Relaxed structures: I41/amd Sn(101) on P63/mmc TiSe(10-10)

6 cells of Sn(101) on 5 of TiSe(10-10), with [10-1] along [0001]; the film is strained by +1.6% and −2.5% in the plane and +0.9% along its normal. The learned potential PET-MAD placed the film on the substrate, for up to three pairs of terminations. DFT then relaxed up to 6 Å on each side of the interface, with the rest of the substrate held and the rest of the film rigid, and the same atoms of each slab alone.

The interface (Se40Sn60Ti40), relaxed in r2SCAN+rVV10:
140
Lattice="0 6.7532 0 -17.0735 0 0 0 0 38.4" pbc="T T F"
Se -13.66 1.687 6.745
Se -10.245 1.687 6.745
Se -6.831 1.687 6.745
Se -3.416 1.687 6.745
Se -0.001 1.687 6.745
Ti -15.369 0.195 8.027
Ti -11.954 0.195 8.027
Ti -8.539 0.195 8.027
Ti -5.125 0.195 8.027
Ti -1.71 0.195 8.027
Ti -15.367 3.178 8.025
Ti -11.953 3.178 8.025
Ti -8.538 3.178 8.025
Ti -5.123 3.178 8.025
Ti -1.708 3.178 8.025
Se -13.66 5.065 8.611
Se -10.245 5.065 8.611
Se -6.83 5.065 8.611
Se -3.416 5.065 8.611
Se -0.001 5.065 8.611
Se -15.37 1.69 9.936
Se -11.956 1.69 9.936
Se -8.541 1.69 9.936
Se -5.126 1.69 9.936
Se -1.712 1.69 9.936
Ti -13.662 3.418 10.732
Ti -10.247 3.418 10.732
Ti -6.833 3.418 10.732
Ti -3.418 3.418 10.732
Ti -0.003 3.418 10.732
Ti -13.662 6.711 10.729
Ti -10.247 6.711 10.729
Ti -6.833 6.711 10.729
Ti -3.418 6.711 10.729
Ti -0.003 6.711 10.729
Se -15.368 5.067 11.739
Se -11.954 5.067 11.739
Se -8.539 5.067 11.739
Se -5.124 5.067 11.739
Se -1.709 5.067 11.739
Se -13.652 1.688 12.761
Se -10.229 1.678 12.762
Se -6.831 1.696 12.768
Se -3.432 1.679 12.762
Se -0.01 1.688 12.761
Ti -15.368 3.36 13.728
Ti -15.367 0.036 13.842
Ti -11.952 0.009 13.759
Ti -8.512 0.026 13.839
Ti -5.148 0.027 13.839
Ti -1.709 0.009 13.759
Ti -11.925 3.353 13.819
Ti -8.548 3.363 13.794
Ti -5.113 3.363 13.794
Ti -1.735 3.353 13.82
Se -13.648 5.054 14.643
Se -0.012 5.055 14.643
Se -10.229 5.073 14.69
Se -6.83 5.055 14.709
Se -3.432 5.072 14.69
Se -11.887 1.647 15.731
Se -1.77 1.647 15.731
Se -8.514 1.719 15.783
Se -5.144 1.718 15.784
Se -15.366 1.754 15.767
Ti -17.038 6.711 16.54
Ti -13.693 6.71 16.539
Ti -13.485 3.428 16.577
Ti -10.278 3.449 16.631
Ti -3.379 3.449 16.631
Ti -0.173 3.429 16.576
Ti -10.143 6.698 16.619
Ti -6.83 6.693 16.638
Ti -3.514 6.697 16.619
Ti -6.829 3.456 16.667
Se -15.365 5.01 17.584
Se -11.935 5.148 17.667
Se -1.723 5.148 17.666
Se -8.529 5.064 17.8
Se -5.128 5.065 17.799
Sn -13.079 1.788 18.941
Sn -0.566 1.79 18.945
Sn -9.959 1.53 19.204
Sn -3.69 1.523 19.205
Sn -6.822 1.874 19.151
Sn -15.363 4.957 20.337
Sn -6.818 5.996 20.542
Sn -12.716 6.115 20.506
Sn -0.935 6.116 20.507
Sn -10.515 4.06 20.619
Sn -3.133 4.058 20.615
Sn -15.358 2.109 20.68
Sn -6.82 3.201 21.815
Sn -9.546 0.052 21.866
Sn -4.097 0.054 21.876
Sn -15.357 0.074 22.798
Sn -12.438 3.3 22.756
Sn -1.207 3.302 22.754
Sn -12.29 0.439 23.288
Sn -1.347 0.441 23.291
Sn -15.359 3.84 23.327
Sn -6.825 0.597 23.385
Sn -9.319 3.917 23.407
Sn -4.322 3.918 23.407
Sn -15.36 1.604 25.304
Sn -9.669 1.604 25.304
Sn -3.978 1.604 25.304
Sn -12.514 4.981 25.304
Sn -6.823 4.981 25.304
Sn -1.132 4.981 25.304
Sn -12.516 2.08 26.165
Sn -6.824 2.08 26.165
Sn -1.133 2.08 26.165
Sn -15.361 5.457 26.165
Sn -9.67 5.457 26.165
Sn -3.979 5.457 26.165
Sn -15.36 3.153 28.103
Sn -9.669 3.153 28.103
Sn -3.977 3.153 28.103
Sn -12.514 6.529 28.103
Sn -6.823 6.529 28.103
Sn -1.132 6.529 28.103
Sn -15.358 0.259 29.03
Sn -9.667 0.259 29.03
Sn -3.976 0.259 29.03
Sn -12.513 3.635 29.03
Sn -6.822 3.635 29.03
Sn -1.13 3.635 29.03
Sn -12.512 1.16 30.881
Sn -6.82 1.16 30.881
Sn -1.129 1.16 30.881
Sn -15.357 4.537 30.881
Sn -9.666 4.537 30.881
Sn -3.975 4.537 30.881
Sn -15.36 1.697 31.738
Sn -9.669 1.697 31.738
Sn -3.978 1.697 31.738
Sn -12.515 5.073 31.738
Sn -6.823 5.073 31.738
Sn -1.132 5.073 31.738

The strained slab of I41/amd Sn(101) alone (Sn60), relaxed in r2SCAN+rVV10:
60
Lattice="0 6.7532 0 -17.0735 0 0 0 0 25.6" pbc="T T F"
Sn -15.361 5.323 6.741
Sn -12.517 1.936 6.766
Sn -6.827 1.938 6.777
Sn -1.131 1.938 6.77
Sn -9.673 5.321 6.754
Sn -3.978 5.318 6.776
Sn -15.36 2.473 7.679
Sn -9.676 2.468 7.678
Sn -3.977 2.458 7.676
Sn -12.52 5.832 7.676
Sn -6.83 5.831 7.676
Sn -1.127 5.832 7.676
Sn -15.358 0.008 9.45
Sn -9.672 0.012 9.458
Sn -3.976 0.018 9.472
Sn -12.515 3.389 9.466
Sn -6.824 3.392 9.472
Sn -1.13 3.39 9.468
Sn -12.516 0.488 10.455
Sn -6.826 0.487 10.453
Sn -1.126 0.488 10.454
Sn -15.358 3.868 10.46
Sn -9.67 3.867 10.458
Sn -3.976 3.865 10.454
Sn -15.357 1.576 12.39
Sn -9.666 1.576 12.39
Sn -3.975 1.576 12.39
Sn -12.511 4.953 12.39
Sn -6.82 4.953 12.39
Sn -1.129 4.953 12.39
Sn -12.513 2.052 13.251
Sn -6.822 2.052 13.251
Sn -1.13 2.052 13.251
Sn -15.358 5.429 13.251
Sn -9.667 5.429 13.251
Sn -3.976 5.429 13.251
Sn -15.357 3.124 15.19
Sn -9.666 3.124 15.19
Sn -3.975 3.124 15.19
Sn -12.511 6.501 15.19
Sn -6.82 6.501 15.19
Sn -1.129 6.501 15.19
Sn -15.355 0.23 16.117
Sn -9.664 0.23 16.117
Sn -3.973 0.23 16.117
Sn -12.51 3.607 16.117
Sn -6.819 3.607 16.117
Sn -1.127 3.607 16.117
Sn -12.509 1.132 17.967
Sn -6.817 1.132 17.967
Sn -1.126 1.132 17.967
Sn -15.354 4.508 17.967
Sn -9.663 4.508 17.967
Sn -3.972 4.508 17.967
Sn -15.357 1.669 18.825
Sn -9.666 1.669 18.825
Sn -3.975 1.669 18.825
Sn -12.512 5.045 18.825
Sn -6.82 5.045 18.825
Sn -1.129 5.045 18.825
